Relaxed structures from a DFT study of interstitial H in a stack of amorphous SiO2 between TaN(001) electrodes with 4.0 more O per nm²

They can include metastable forms and reference structures, such as a clean host or a free molecule. Learned potentials proposed many of the starting structures, and made any amorphous part.

A periodic cell (HN65O104Si47Ta65), relaxed in r2SCAN:
282
Lattice="11.2093 0 0 0 11.2093 0 0.1542 0.5646 28.8184" pbc="T T T"
Ta 10.782 2.934 0.041
N 1.695 3.22 0.037
N 11.201 0.737 0.075
N 8.626 2.372 0.069
N 5.986 4.216 0.082
N 3.382 5.985 0.111
N 7.696 6.822 0.11
Ta 9.907 7.272 0.05
N 0.879 7.593 0.072
Ta 7.15 8.943 0.102
Ta 2.203 1.021 0.204
N 10.299 5.066 0.157
Ta 9.064 0.179 0.253
N 8.189 4.704 1.616
Ta 5.181 8.601 1.997
N 6.423 2.049 2.092
N 4.051 3.926 2.133
N 1.13 5.331 2.084
Ta 2.665 10.276 2.052
Ta 4.161 1.724 2.19
N 10.824 2.897 2.205
Ta 1.885 3.304 2.223
N 5.544 6.403 2.193
N 9.909 7.304 2.216
N 3.026 8.111 2.182
Ta 9.49 9.518 2.176
N 0.513 9.691 2.169
Ta 6.869 11.002 2.171
Ta 11.08 0.639 2.296
Ta 8.574 2.665 2.299
Ta 6.201 4.272 2.305
Ta 10.176 5.051 2.323
Ta 3.255 5.953 2.266
Ta 7.776 6.649 2.339
Ta 0.942 7.503 2.284
N 7.389 8.844 2.277
N 4.745 10.793 2.294
N 8.908 0.525 2.367
N 1.997 1.139 2.365
N 5.029 8.475 4.194
N 4.486 1.559 4.338
Ta 6.536 2.259 4.263
Ta 3.816 3.674 4.297
Ta 1.319 5.596 4.289
N 2.552 10.239 4.32
Ta 10.635 2.962 4.352
Ta 8.193 4.655 4.413
N 3.544 5.869 4.43
Ta 5.698 6.444 4.449
Ta 9.94 7.097 4.363
N 9.386 9.243 4.351
Ta 0.273 9.963 4.351
N 6.927 11.241 4.366
N 0.057 0.912 4.543
N 1.61 3.429 4.454
N 7.827 6.891 4.525
N 0.769 7.792 4.477
Ta 7.169 9.011 4.505
Ta 4.786 10.59 4.508
Ta 9.144 0.242 4.577
Ta 2.258 1.299 4.581
N 8.616 2.438 4.572
N 5.954 4.306 4.585
Ta 2.925 8.008 4.563
N 10.391 5.044 4.672
Ta 4.164 1.685 6.521
N 6.378 2.042 6.526
Ta 5.264 8.63 6.48
Ta 9.495 9.568 6.548
Ta 2.609 10.452 6.541
N 10.783 2.941 6.593
N 3.845 3.884 6.576
N 8.177 4.684 6.579
Ta 3.309 6.101 6.6
N 0.501 9.761 6.58
Ta 6.894 11.044 6.561
N 8.933 0.529 6.706
Ta 1.779 3.305 6.694
N 1.279 5.437 6.687
N 5.534 6.438 6.719
Ta 7.728 6.727 6.699
N 9.933 7.31 6.651
Ta 0.986 7.616 6.653
N 3.096 8.321 6.678
N 7.452 8.884 6.67
N 4.757 10.79 6.682
Ta 11.103 0.735 6.828
N 1.998 1.236 6.799
Ta 5.957 4.245 6.823
Ta 8.544 2.641 6.862
Ta 10.38 5.11 6.93
N 4.302 1.674 8.634
N 5.171 8.561 8.644
Ta 6.552 2.283 8.699
N 9.465 9.345 8.717
N 2.577 10.31 8.707
N 6.891 11.243 8.735
N 1.816 3.387 8.845
Ta 8.356 4.729 8.795
N 3.41 5.979 8.781
N 7.746 6.874 8.819
Ta 10.027 7.091 8.818
N 0.882 7.689 8.841
Ta 2.956 8.117 8.809
Ta 7.277 9.085 8.833
Ta 0.387 9.98 8.811
Ta 4.828 10.692 8.836
Ta 9.088 0.282 8.884
Ta 4.056 3.848 8.888
Ta 2.046 1.216 8.994
N 8.721 2.506 9.018
Ta 5.591 6.309 8.98
N 11.148 1.001 9.083
N 6.245 4.344 9.072
Ta 1.219 5.478 9.11
N 10.441 4.839 9.211
Ta 10.505 2.849 10.008
O 3.239 8.351 10.684
O 7.124 9.039 10.712
O 4.714 10.84 10.73
O 8.819 0.237 10.804
O 2.535 1.086 10.821
O 4.306 3.629 10.811
O 0.285 9.623 10.765
O 5.253 6.657 10.851
O 1.466 5.549 11.064
O 9.7 7.502 11.132
O 9.326 3.471 11.391
O 0.153 2.174 11.612
O 6.833 2.969 11.635
Si 3.727 0.452 11.726
O 7.881 5.457 11.733
Si 4.248 7.627 11.716
Si 10.667 8.778 11.809
Si 5.222 3.062 12.004
Si 8.053 3.893 12.261
Si 8.655 6.776 12.28
Si 6.737 9.053 12.281
Si 8.744 11.004 12.343
O 4.633 1.611 12.414
O 5.186 8.677 12.543
Si 2.084 5.672 12.567
O 9.616 9.675 12.606
O 3.247 6.81 12.683
O 7.246 10.516 12.824
O 3.053 10.686 12.82
O 7.605 7.818 12.892
O 0.312 8.085 12.978
Si 10.967 1.689 13.114
O 2.833 4.351 13.109
O 9.49 0.968 13.158
O 5.341 4.051 13.276
O 9.642 6.302 13.452
O 0.938 0.76 13.68
O 0.997 5.828 13.768
O 8.325 3.819 13.865
Si 11.046 6.902 13.994
Si 2.177 11.043 14.129
O 10.743 2.883 14.19
Si 4.048 4.428 14.169
O 1.562 9.765 14.922
Si 9.377 3.218 14.99
O 4.469 5.741 15.033
O 3.228 0.544 15.141
O 3.705 3.279 15.24
O 10.791 7.277 15.53
O 8.642 1.938 15.664
O 6.041 2.191 15.813
O 9.852 4.11 16.289
Si 4.715 2.876 16.426
Si 1.232 9.643 16.52
Si 7.357 1.624 16.562
Si 4.745 5.745 16.643
Si 3.393 0.367 16.743
O 8.47 7.942 16.765
Si 10.103 8.027 16.802
O 10.816 9.511 16.762
O 7.149 11.236 16.755
O 5.94 6.8 16.957
O 5.191 4.253 17.145
H 1.871 8.439 17.061
O 4.564 10.526 17.137
O 1.949 10.962 17.203
O 3.898 1.805 17.33
O 3.281 5.989 17.311
Si 10.664 3.749 17.668
O 0.921 4.499 17.652
Si 7.119 7.676 17.671
O 10.784 2.102 17.811
Si 6.051 10.594 17.779
O 7.425 2.314 18.051
O 6.496 9.094 18.1
O 10.566 7.298 18.161
Si 2.21 5.29 18.313
O 1.808 1.905 18.969
O 9.842 4.228 18.991
O 7.557 6.931 19.03
Si 0.316 1.335 19.052
O 6.049 11.56 19.091
O 3.052 4.216 19.204
O 1.665 6.527 19.192
O 0.363 10.945 19.314
Si 7.011 1.625 19.464
Si 0.225 7.175 19.522
Si 2.63 2.852 19.962
O 8.38 1.075 20.14
O 0.405 8.576 20.259
O 10.883 1.838 20.445
O 3.838 1.888 20.416
O 6.227 2.625 20.506
Si 9.738 4.873 20.482
O 10.681 6.166 20.506
Si 7.741 6.814 20.624
Si 0.319 10.104 20.722
O 8.209 5.288 20.856
O 7.536 10.092 21.123
O 1.67 3.319 21.198
O 8.828 7.849 21.331
Si 8.669 11.24 21.34
O 10.122 10.532 21.417
Si 5.024 2.058 21.491
O 6.509 7.547 21.477
Si 0.188 2.806 21.609
O 10.277 3.952 21.692
O 1.565 10.288 21.78
Si 7.583 8.721 21.967
O 5.838 0.89 22.286
O 4.137 2.666 22.749
O 8.417 0.77 22.771
O 0.259 1.97 22.97
Si 2.158 10.243 23.306
Si 6.983 1.083 23.439
O 3.357 11.363 23.439
O 7.626 9.224 23.492
O 2.74 8.822 23.875
Si 3.618 1.691 23.981
O 7.012 2.574 24.085
O 0.878 10.519 24.247
Si 0.683 2.251 24.494
O 6.58 11.306 24.637
O 0.717 3.847 24.709
O 2.233 1.929 24.757
O 8.554 7.553 24.94
O 5.668 4.613 25.023
O 3.918 6.676 24.98
O 5.043 9.125 24.984
Si 8.326 9.141 24.954
O 4.693 2.046 25.136
Si 3.661 8.285 25.115
O 9.604 10.121 25.074
O 10.462 5.793 25.168
Si 5.983 3.034 25.267
O 10.932 1.291 25.402
Si 11.023 10.858 25.391
Si 5.904 10.29 25.684
Si 0.256 4.784 25.918
Si 4.783 5.649 25.913
Si 9.349 6.624 25.954
O 7.302 9.529 26.231
O 3.063 8.553 26.627
O 8.404 5.547 26.702
O 6.592 2.778 26.758
O 1.27 5.701 26.816
O 0.34 10.396 26.841
O 5.076 11.069 26.793
O 3.955 4.645 26.895
O 5.67 6.639 26.864
O 10.802 3.723 26.962
O 10.048 7.66 26.975
Ta 8.207 4.926 28.488
Ta 3.173 8.711 28.539
N 5.26 8.978 28.548
N 2.665 10.738 28.611
Ta 6.578 2.616 28.68
Ta 1.42 5.97 28.719
N 4.453 2.147 28.779
Ta 3.922 4.314 28.812
Ta 5.8 6.962 28.752
N 9.522 9.875 28.794
Ta 0.488 10.347 28.757
Ta 4.9 11.123 28.755
N 7.046 11.712 28.767

A periodic cell (N65O104Si47Ta65), relaxed in r2SCAN:
281
Lattice="11.2093 0 0 0 11.2093 0 0.1542 0.5646 28.8184" pbc="T T T"
N 4.276 1.587 0
Ta 10.791 2.959 0.046
N 1.69 3.204 0.036
Ta 3.751 3.752 0.006
N 9.415 9.297 0.023
N 11.185 0.743 0.074
N 8.629 2.382 0.07
N 5.97 4.214 0.089
N 3.393 5.984 0.118
N 7.698 6.811 0.109
Ta 9.932 7.235 0.068
N 0.883 7.593 0.052
Ta 7.145 8.932 0.102
Ta 2.164 0.98 0.196
N 10.305 5.063 0.157
Ta 9.053 0.179 0.254
N 8.195 4.691 1.61
Ta 5.2 8.598 1.999
Ta 2.667 10.256 2.037
N 6.423 2.042 2.087
N 1.125 5.348 2.082
Ta 4.164 1.733 2.22
N 10.821 2.895 2.222
Ta 1.88 3.328 2.225
N 4.058 3.924 2.152
N 5.568 6.403 2.207
N 9.898 7.312 2.218
N 3.028 8.098 2.183
Ta 9.465 9.537 2.186
N 0.499 9.678 2.155
Ta 6.895 11.011 2.166
Ta 11.09 0.618 2.297
N 2.013 1.148 2.343
Ta 8.57 2.665 2.304
Ta 6.207 4.273 2.31
Ta 10.172 5.053 2.332
Ta 3.262 5.945 2.279
Ta 7.796 6.631 2.337
Ta 0.908 7.508 2.28
N 7.392 8.837 2.284
N 4.758 10.793 2.28
N 8.934 0.544 2.38
N 5.045 8.476 4.195
N 4.503 1.549 4.343
Ta 6.554 2.263 4.257
Ta 3.827 3.667 4.318
Ta 1.344 5.584 4.295
Ta 9.991 7.116 4.343
N 2.576 10.23 4.31
Ta 10.624 2.987 4.363
Ta 8.193 4.658 4.434
N 3.555 5.868 4.433
N 9.402 9.243 4.362
Ta 0.294 9.963 4.353
N 6.939 11.243 4.356
N 0.049 0.926 4.538
N 1.614 3.416 4.462
Ta 5.69 6.458 4.514
N 7.852 6.894 4.5
N 0.811 7.79 4.494
Ta 7.188 9.005 4.503
Ta 4.811 10.585 4.486
Ta 9.143 0.236 4.596
Ta 2.263 1.284 4.566
N 8.623 2.44 4.584
N 5.953 4.309 4.587
Ta 2.943 8.011 4.566
N 10.4 5.064 4.665
Ta 4.18 1.663 6.51
N 6.377 2.027 6.52
Ta 5.272 8.598 6.492
Ta 9.542 9.575 6.549
Ta 2.542 10.474 6.541
Ta 6.867 11.043 6.548
N 10.775 2.948 6.596
N 3.832 3.869 6.585
N 8.156 4.744 6.603
Ta 3.316 6.098 6.602
Ta 7.647 6.806 6.648
N 9.934 7.302 6.648
N 0.507 9.736 6.581
N 8.925 0.522 6.717
Ta 1.764 3.335 6.726
N 1.274 5.436 6.682
Ta 0.994 7.599 6.676
N 3.097 8.33 6.671
N 7.476 8.935 6.683
N 4.715 10.745 6.661
Ta 11.111 0.748 6.821
N 2.008 1.279 6.795
Ta 5.95 4.214 6.818
N 5.501 6.396 6.767
Ta 8.533 2.645 6.875
Ta 10.369 5.112 6.938
N 4.302 1.659 8.626
N 5.182 8.56 8.649
Ta 6.573 2.29 8.705
N 9.462 9.359 8.72
N 2.577 10.314 8.7
N 6.888 11.235 8.728
Ta 8.381 4.721 8.799
N 3.413 5.966 8.788
N 7.751 6.864 8.814
Ta 10.024 7.103 8.814
Ta 2.958 8.106 8.8
Ta 7.288 9.079 8.847
Ta 0.386 9.981 8.812
Ta 4.832 10.694 8.83
Ta 9.092 0.304 8.885
N 1.797 3.387 8.864
Ta 4.039 3.831 8.877
N 0.874 7.706 8.863
Ta 2.047 1.204 8.996
N 8.736 2.516 9.036
N 6.243 4.356 9.05
Ta 5.618 6.323 8.99
N 11.153 1.002 9.086
Ta 1.223 5.497 9.121
N 10.452 4.855 9.215
Ta 10.528 2.854 10.01
O 3.238 8.355 10.68
O 7.131 9.037 10.721
O 4.71 10.827 10.722
O 8.809 0.231 10.805
O 2.54 1.086 10.823
O 4.319 3.616 10.798
O 0.283 9.633 10.769
O 5.254 6.666 10.853
O 1.465 5.564 11.072
O 9.694 7.509 11.128
O 9.348 3.484 11.396
O 0.164 2.173 11.615
O 6.848 2.967 11.619
Si 3.732 0.446 11.722
O 7.88 5.458 11.727
Si 4.245 7.638 11.716
Si 10.667 8.78 11.808
Si 5.236 3.052 11.991
Si 8.064 3.894 12.254
Si 8.657 6.774 12.276
Si 6.742 9.051 12.292
Si 8.746 11.003 12.345
O 4.651 1.599 12.403
O 5.188 8.682 12.545
Si 2.09 5.682 12.573
O 9.618 9.675 12.612
O 3.25 6.821 12.686
O 7.249 10.515 12.832
O 3.055 10.684 12.818
O 7.608 7.813 12.899
O 0.313 8.079 12.972
Si 10.972 1.692 13.117
O 2.842 4.355 13.096
O 9.496 0.969 13.155
O 5.349 4.04 13.263
O 9.653 6.288 13.436
O 0.946 0.766 13.685
O 1.009 5.832 13.781
O 8.323 3.816 13.861
Si 11.048 6.898 13.991
Si 2.179 11.04 14.128
O 10.743 2.886 14.191
Si 4.057 4.42 14.156
O 1.539 9.766 14.916
Si 9.375 3.218 14.988
O 4.478 5.732 15.019
O 3.235 0.527 15.142
O 3.711 3.269 15.225
O 10.771 7.269 15.524
O 8.643 1.937 15.662
O 6.045 2.19 15.812
O 9.844 4.113 16.286
Si 4.715 2.874 16.419
Si 1.224 9.627 16.528
Si 7.36 1.623 16.563
Si 4.739 5.744 16.632
Si 3.4 0.359 16.744
O 8.458 7.934 16.761
Si 10.091 8.02 16.797
O 10.784 9.518 16.754
O 7.152 11.235 16.759
O 5.932 6.801 16.95
O 5.182 4.253 17.139
O 4.569 10.522 17.143
O 1.95 10.959 17.206
O 3.9 1.802 17.324
O 3.273 5.991 17.29
O 0.913 4.508 17.644
Si 10.659 3.755 17.665
Si 7.111 7.672 17.669
O 10.782 2.108 17.807
Si 6.056 10.593 17.785
O 7.427 2.315 18.051
O 6.497 9.092 18.106
O 10.553 7.298 18.159
Si 2.204 5.3 18.299
Si 0.314 1.341 19.048
O 1.808 1.91 18.963
O 9.838 4.231 18.99
O 7.543 6.92 19.027
O 6.053 11.563 19.094
O 3.045 4.226 19.192
O 1.666 6.541 19.176
O 0.357 10.951 19.31
Si 7.013 1.629 19.465
Si 0.225 7.182 19.513
Si 2.628 2.862 19.952
O 8.381 1.08 20.142
O 0.397 8.58 20.258
O 10.883 1.845 20.441
O 3.84 1.901 20.407
O 6.229 2.629 20.507
Si 9.741 4.878 20.48
O 10.689 6.167 20.499
Si 7.738 6.814 20.62
Si 0.317 10.108 20.717
O 8.213 5.291 20.858
O 7.535 10.096 21.124
O 1.671 3.326 21.192
O 8.827 7.854 21.317
Si 8.669 11.243 21.341
O 10.121 10.536 21.417
Si 5.023 2.062 21.488
O 6.509 7.547 21.478
Si 0.19 2.812 21.605
O 10.28 3.958 21.691
O 1.564 10.29 21.773
Si 7.585 8.721 21.962
O 5.835 0.894 22.284
O 4.131 2.663 22.747
O 8.415 0.771 22.773
O 0.262 1.972 22.963
Si 2.156 10.238 23.299
Si 6.979 1.081 23.439
O 3.355 11.357 23.436
O 7.63 9.219 23.489
O 2.739 8.816 23.866
Si 3.614 1.685 23.976
O 7.008 2.568 24.093
O 0.876 10.512 24.242
Si 0.681 2.25 24.488
O 6.574 11.297 24.631
O 0.714 3.844 24.708
O 2.229 1.924 24.753
O 8.556 7.549 24.941
O 5.661 4.605 25.028
O 3.916 6.667 24.976
O 5.036 9.12 24.989
Si 8.326 9.136 24.954
O 4.687 2.036 25.133
Si 3.656 8.276 25.107
O 9.602 10.118 25.076
O 10.465 5.794 25.172
Si 5.974 3.026 25.27
O 10.929 1.288 25.393
Si 11.02 10.857 25.383
Si 5.902 10.286 25.684
Si 0.256 4.781 25.919
Si 4.777 5.644 25.918
Si 9.352 6.625 25.959
O 7.3 9.523 26.229
O 3.048 8.536 26.618
O 8.403 5.542 26.698
O 6.573 2.768 26.765
O 1.276 5.694 26.813
O 0.342 10.401 26.834
O 5.081 11.067 26.794
O 3.95 4.644 26.903
O 5.666 6.639 26.863
O 10.802 3.722 26.965
O 10.046 7.658 26.983
Ta 8.175 4.926 28.48
Ta 3.131 8.687 28.527
N 5.229 8.976 28.56
N 2.695 10.728 28.568
Ta 6.593 2.618 28.687
Ta 1.436 5.959 28.713
Ta 5.804 6.975 28.747
Ta 0.549 10.376 28.741
Ta 4.902 11.121 28.756
N 7.046 11.702 28.765

A periodic cell (HN65O104Si47Ta65), relaxed in HSE06:
282
Lattice="11.2093 0 0 0 11.2093 0 0.1542 0.5646 28.8184" pbc="T T T"
N 4.265 1.586 0.031
Ta 3.747 3.739 0.029
N 9.391 9.274 0.006
N 6.917 11.131 0.007
N 11.194 0.73 0.101
N 8.645 2.368 0.093
Ta 10.813 2.967 0.074
N 1.701 3.2 0.052
N 5.973 4.212 0.104
N 3.389 5.99 0.133
N 7.706 6.813 0.135
Ta 9.904 7.24 0.073
N 0.875 7.593 0.106
Ta 7.148 8.926 0.127
Ta 2.159 0.964 0.214
N 10.296 5.06 0.175
Ta 9.09 0.15 0.278
N 8.19 4.699 1.628
Ta 5.195 8.59 2.019
N 6.426 2.05 2.107
N 1.127 5.337 2.098
Ta 2.667 10.291 2.063
Ta 4.165 1.74 2.241
N 10.826 2.9 2.23
Ta 1.883 3.321 2.235
N 4.051 3.931 2.151
N 5.548 6.395 2.198
N 9.926 7.29 2.246
N 3.033 8.116 2.193
Ta 9.504 9.512 2.182
N 0.511 9.679 2.15
Ta 6.853 10.993 2.22
Ta 11.112 0.633 2.327
Ta 8.575 2.653 2.31
Ta 6.207 4.272 2.309
Ta 10.164 5.043 2.338
Ta 3.256 5.955 2.279
Ta 0.968 7.493 2.292
N 7.404 8.847 2.28
N 4.74 10.796 2.296
N 8.925 0.514 2.376
N 2.028 1.167 2.361
Ta 7.779 6.65 2.355
N 5.042 8.457 4.207
Ta 6.551 2.258 4.266
Ta 3.835 3.675 4.301
Ta 1.333 5.586 4.283
N 9.398 9.25 4.346
Ta 0.288 9.97 4.324
N 2.555 10.239 4.321
N 4.499 1.558 4.362
Ta 10.643 2.959 4.357
Ta 8.203 4.655 4.429
N 3.549 5.877 4.433
Ta 5.712 6.424 4.418
Ta 9.911 7.088 4.399
N 6.941 11.262 4.384
N 1.628 3.425 4.461
N 7.808 6.907 4.528
N 0.762 7.775 4.457
Ta 7.17 9.036 4.494
Ta 4.793 10.579 4.502
Ta 9.163 0.244 4.576
N 0.056 0.918 4.563
Ta 2.258 1.294 4.578
N 8.632 2.44 4.572
N 5.963 4.301 4.578
Ta 2.93 8.018 4.57
N 10.402 5.038 4.657
Ta 4.169 1.673 6.52
N 6.379 2.047 6.518
Ta 5.272 8.616 6.468
Ta 9.451 9.559 6.531
Ta 2.625 10.452 6.533
Ta 6.92 11.07 6.545
N 10.798 2.947 6.589
N 3.835 3.872 6.564
N 8.17 4.66 6.58
Ta 3.305 6.105 6.588
Ta 0.994 7.638 6.623
N 0.481 9.782 6.572
N 8.956 0.523 6.705
Ta 1.783 3.287 6.687
N 1.284 5.45 6.687
N 5.551 6.436 6.695
Ta 7.764 6.706 6.689
N 9.936 7.319 6.656
N 3.102 8.32 6.674
N 7.421 8.893 6.663
N 4.784 10.776 6.672
Ta 11.11 0.738 6.841
N 2.011 1.223 6.786
Ta 8.54 2.63 6.848
Ta 5.942 4.244 6.808
Ta 10.378 5.116 6.908
N 4.309 1.671 8.613
N 5.163 8.539 8.633
Ta 6.553 2.272 8.675
N 9.453 9.355 8.698
N 2.576 10.307 8.695
N 6.905 11.231 8.707
N 1.808 3.386 8.826
Ta 8.356 4.736 8.771
N 3.41 5.978 8.758
N 7.74 6.877 8.785
Ta 10.037 7.089 8.803
N 0.896 7.669 8.806
Ta 2.969 8.122 8.787
Ta 7.244 9.075 8.827
Ta 0.389 9.988 8.798
Ta 4.83 10.681 8.814
Ta 9.116 0.265 8.866
Ta 4.058 3.847 8.864
Ta 2.026 1.2 8.972
N 8.719 2.511 8.993
N 6.249 4.328 9.042
Ta 5.58 6.283 8.957
N 11.143 1.001 9.095
Ta 1.209 5.469 9.087
N 10.436 4.847 9.177
Ta 10.488 2.859 9.984
O 3.25 8.345 10.654
O 7.118 9.034 10.696
O 0.276 9.594 10.741
O 4.711 10.853 10.7
O 8.809 0.258 10.782
O 2.531 1.09 10.793
O 4.316 3.634 10.785
O 5.252 6.648 10.82
O 1.466 5.547 11.034
O 9.691 7.495 11.126
O 9.307 3.508 11.345
O 0.119 2.195 11.595
O 6.832 2.987 11.641
Si 3.726 0.468 11.694
Si 4.253 7.618 11.686
O 7.867 5.473 11.752
Si 10.65 8.776 11.793
Si 5.219 3.076 11.987
Si 8.053 3.908 12.254
Si 8.648 6.787 12.283
Si 6.733 9.059 12.267
Si 8.733 11.014 12.314
O 4.635 1.621 12.382
Si 2.078 5.677 12.539
O 5.186 8.668 12.516
O 3.248 6.804 12.646
O 9.593 9.68 12.565
O 7.235 10.526 12.795
O 3.057 10.709 12.796
O 7.603 7.836 12.888
O 0.286 8.107 12.979
O 9.49 0.961 13.142
Si 10.959 1.691 13.095
O 2.815 4.358 13.099
O 5.32 4.063 13.259
O 9.632 6.319 13.454
O 0.942 0.774 13.65
O 0.987 5.848 13.731
O 8.342 3.819 13.852
Si 11.038 6.915 13.984
Si 2.177 11.058 14.101
O 10.74 2.872 14.182
Si 4.031 4.433 14.154
O 1.557 9.784 14.891
Si 9.382 3.214 14.985
O 4.444 5.741 15.025
O 3.222 0.547 15.122
O 3.7 3.279 15.219
O 10.792 7.276 15.525
O 8.63 1.949 15.662
O 6.035 2.199 15.817
O 9.87 4.099 16.28
Si 4.701 2.879 16.41
Si 1.225 9.652 16.485
Si 7.349 1.627 16.559
Si 4.735 5.747 16.63
Si 3.381 0.369 16.721
O 10.81 9.52 16.729
O 7.136 11.24 16.736
O 8.471 7.937 16.76
Si 10.103 8.036 16.787
O 5.943 6.791 16.929
H 1.864 8.443 17.014
O 5.168 4.255 17.13
O 4.553 10.535 17.119
O 1.941 10.962 17.18
O 3.881 1.807 17.306
O 3.284 6.005 17.315
O 0.929 4.515 17.648
Si 7.11 7.675 17.649
Si 10.68 3.755 17.662
O 10.805 2.113 17.82
Si 6.04 10.594 17.756
O 7.424 2.298 18.053
O 6.48 9.092 18.059
O 10.572 7.332 18.153
Si 2.21 5.309 18.313
O 1.817 1.923 18.986
O 9.853 4.244 18.976
O 7.518 6.942 19.022
Si 0.327 1.352 19.067
O 6.047 11.546 19.076
O 3.041 4.243 19.219
O 1.663 6.551 19.18
O 0.384 10.966 19.339
Si 7.009 1.604 19.46
Si 0.225 7.196 19.513
Si 2.629 2.878 19.976
O 8.372 1.053 20.139
O 0.405 8.59 20.258
O 3.843 1.921 20.422
O 10.882 1.86 20.45
O 6.235 2.604 20.507
Si 9.739 4.892 20.462
O 10.679 6.185 20.488
Si 7.725 6.818 20.61
Si 0.322 10.111 20.735
O 8.207 5.296 20.826
O 1.668 3.334 21.21
O 7.527 10.088 21.152
O 8.813 7.848 21.313
O 10.118 10.536 21.418
Si 8.662 11.235 21.35
Si 5.029 2.063 21.497
O 6.505 7.54 21.486
Si 0.182 2.832 21.611
O 10.277 3.981 21.677
O 1.56 10.27 21.803
Si 7.58 8.709 21.976
O 5.835 0.903 22.307
O 8.409 0.774 22.775
O 4.138 2.663 22.754
O 0.24 2.007 22.976
Si 2.166 10.227 23.323
O 3.36 11.352 23.438
Si 6.982 1.082 23.456
O 7.642 9.192 23.504
O 2.754 8.815 23.905
Si 3.62 1.679 23.975
O 7.014 2.56 24.126
O 0.893 10.504 24.268
Si 0.684 2.255 24.496
O 6.588 11.286 24.639
O 2.231 1.917 24.737
O 0.733 3.841 24.748
O 3.934 6.67 25.011
O 8.574 7.546 24.971
O 5.047 9.128 25.02
Si 8.338 9.131 24.965
O 4.688 2.026 25.136
O 5.66 4.593 25.065
Si 3.674 8.277 25.144
O 9.616 10.111 25.081
O 10.463 5.772 25.199
Si 5.972 3.014 25.298
O 10.939 1.284 25.395
Si 11.028 10.855 25.395
Si 5.92 10.29 25.707
Si 0.259 4.771 25.954
Si 4.782 5.637 25.953
Si 9.352 6.605 25.982
O 7.319 9.525 26.237
O 8.402 5.539 26.731
O 3.08 8.539 26.659
O 6.563 2.75 26.796
O 1.268 5.691 26.847
O 5.118 11.073 26.828
O 3.948 4.644 26.933
O 5.667 6.626 26.903
O 0.334 10.411 26.856
O 10.807 3.712 26.996
O 10.055 7.634 27.009
Ta 8.188 4.914 28.511
Ta 3.21 8.703 28.561
N 5.276 8.982 28.568
N 2.681 10.71 28.63
Ta 6.617 2.63 28.711
Ta 1.421 5.958 28.741
Ta 5.795 6.959 28.784
Ta 0.503 10.34 28.759
Ta 4.921 11.123 28.792
